Relaxed surfaces of MnSnO3 (R3c)

Miller indices refer to the conventional cell with roughly a = 5.3 Å, c = 14.3 Å. A slab's termination, or an adsorbate's site, needn't be the most stable one. Unless it was free, the lattice is the bulk crystal's, which may come from another functional.

A (0001) slab (6 Mn, 18 O and 6 Sn atoms, net moment 2 μB), relaxed in r2SCAN with the first 10 atoms held:
30
Lattice="5.3753 0 0 -2.6877 4.6552 0 0 0 27.632" pbc="T T F"
Sn 0 3.103 11.829
O -0.703 1.449 12.806
O 1.784 3.322 12.806
O -1.081 4.539 12.806
Mn 2.688 1.552 13.458
Sn 0 0 14.174
O 3.591 0.219 15.15
O 1.081 1.436 15.15
O 3.391 3.001 15.15
Mn 0 3.103 15.803
Sn 0.124 0.017 7.072
O -0.82 1.627 8.196
O 1.984 3.086 8.155
O -0.726 4.653 8.179
Mn 0.1 3.124 8.984
Sn 2.78 1.586 9.277
O 0.908 1.836 10.329
O 0.702 4.517 10.363
O -1.627 2.961 10.508
Mn 0.019 0.005 11.095
Sn 2.715 1.554 16.547
O -0.801 1.742 17.388
O 1.8 3.113 17.543
O -0.808 4.58 17.54
Mn -2.585 4.569 18.631
Sn 0.075 3.033 18.8
O 0.829 1.352 19.648
O 1.184 4.504 19.666
O -1.623 3.137 19.822
Mn 2.785 1.468 20.022

A (11-20) slab (8 Mn, 24 O and 8 Sn atoms), relaxed in r2SCAN:
40
Lattice="5.6233 0 0 0.485 7.764 0 0 0 24.5058" pbc="T T F"
O 4.963 7.272 7.211
O 1.21 4.252 7.465
O 2.652 1.966 7.579
Mn 0.594 6.053 8.042
Mn 0.588 2.276 8.104
Sn 2.982 0.091 8.286
Sn 2.95 3.873 8.367
O 3.043 5.845 8.888
O 1.001 0.353 8.997
O 4.707 3.247 9.199
O 1.902 3.193 9.988
O 3.81 0.375 10.106
O 5.816 5.812 10.164
Sn 0.591 7.757 10.845
Sn 0.255 3.912 10.9
Mn 3.616 6.11 10.903
Mn 3.38 2.17 11.006
O 5.554 1.924 11.552
O 4.011 4.252 11.79
O 2.168 7.123 11.973
O 4.98 7.123 12.532
O 1.2 4.253 12.716
O 2.742 1.924 12.954
Mn 0.568 2.17 13.5
Sn 3.067 3.912 13.606
Mn 0.804 6.111 13.603
Sn 3.403 7.757 13.66
O 3.004 5.812 14.342
O 0.998 0.374 14.4
O 4.714 3.193 14.517
O 1.895 3.247 15.307
O 3.813 0.353 15.508
O 5.856 5.845 15.618
Sn 5.761 3.873 16.139
Sn 0.171 0.091 16.22
Mn 3.398 2.275 16.402
Mn 3.405 6.053 16.464
O 5.463 1.966 16.927
O 4.021 4.252 17.04
O 2.152 7.275 17.295

A (11-23) slab (10 Mn, 30 O and 10 Sn atoms, net moment 2 μB), relaxed in r2SCAN with the first 15 atoms held:
50
Lattice="5.6233 0 0 2.5692 8.9489 0 0 0 25.5831" pbc="T T F"
O 4.699 0.038 10.741
O 5.563 3.367 10.895
Mn 3.352 3.881 11.448
Sn 3.093 0.727 11.804
O 1.216 1.386 12.517
Mn 6.164 6.303 12.614
O 2.751 7.055 12.671
O 1.888 4.408 12.845
O 4.027 2.18 12.899
Sn 5.904 3.148 12.97
O 4.699 4.881 13.073
O 5.563 8.21 13.227
Mn 3.352 8.724 13.779
Sn 3.093 5.57 14.135
O 6.839 6.229 14.849
Sn 0.04 0.13 7.106
O 3.812 0.733 7.912
O 4.27 3.853 8.139
O 5.044 6.293 8.121
Mn 3.317 5.57 8.195
O 1.023 1.537 8.283
Sn 2.828 2.435 8.411
O 1.798 4.328 8.383
O 2.499 7.343 8.507
Mn 5.872 7.942 9.035
Sn 5.725 4.817 9.431
Mn 0.528 1.442 10.31
O 3.781 5.486 10.277
O 2.745 2.234 10.394
O 4.445 8.526 10.48
O 6.58 6.299 10.555
Sn 2.832 7.257 10.655
Mn 3.691 2.142 14.906
O 5.804 2.965 15.052
O 4.92 0.336 15.195
O 4.023 7.012 15.227
O 2.161 0.803 15.329
Sn 5.891 7.984 15.27
O 3.062 4.021 15.438
Mn 6.487 4.833 16.414
Sn 0.658 1.495 16.502
O 5.605 7.777 17.281
Sn 3.405 3.88 17.432
Mn 3.889 6.894 17.419
O 4.438 2.069 17.472
O 1.61 2.963 17.562
O 4.89 5.216 17.579
O 2.436 5.72 17.644
O 3.063 8.716 17.71
Mn 4.211 0.117 18.077

A (01-12) slab (6 Mn, 18 O and 6 Sn atoms, net moment 0.6 μB), relaxed in r2SCAN with the first 10 atoms held:
30
Lattice="5.3753 0 0 0 5.6233 0 0 0 24.3641" pbc="T T F"
O 1.985 2.751 11.022
O 0.703 5.563 11.022
Mn 2.688 0.54 11.296
Mn 0 3.352 11.296
O 4.294 1.888 12.327
O 3.769 4.699 12.327
Sn 0 0.281 12.986
Sn 2.688 3.093 12.986
O 1.784 1.216 13.342
O 0.903 4.027 13.342
O 3.561 2.376 7.28
O 4.622 5.084 7.256
Mn 2.854 0.39 7.444
Mn 5.248 3.26 7.562
O 1.02 1.697 8.328
O 1.572 4.426 8.323
Sn 5.368 0.065 9.091
Sn 2.687 2.852 9.086
O 3.539 0.917 9.498
O 4.471 3.766 9.548
O 4.645 0.193 14.887
O 3.419 3.004 14.886
Mn 2.648 0.802 15.224
Mn 0.041 3.614 15.224
O 1.089 2.152 16.292
O 1.6 4.963 16.293
Sn 5.281 0.535 16.832
Sn 2.783 3.346 16.832
O 3.583 1.521 17.256
O 4.481 4.333 17.255
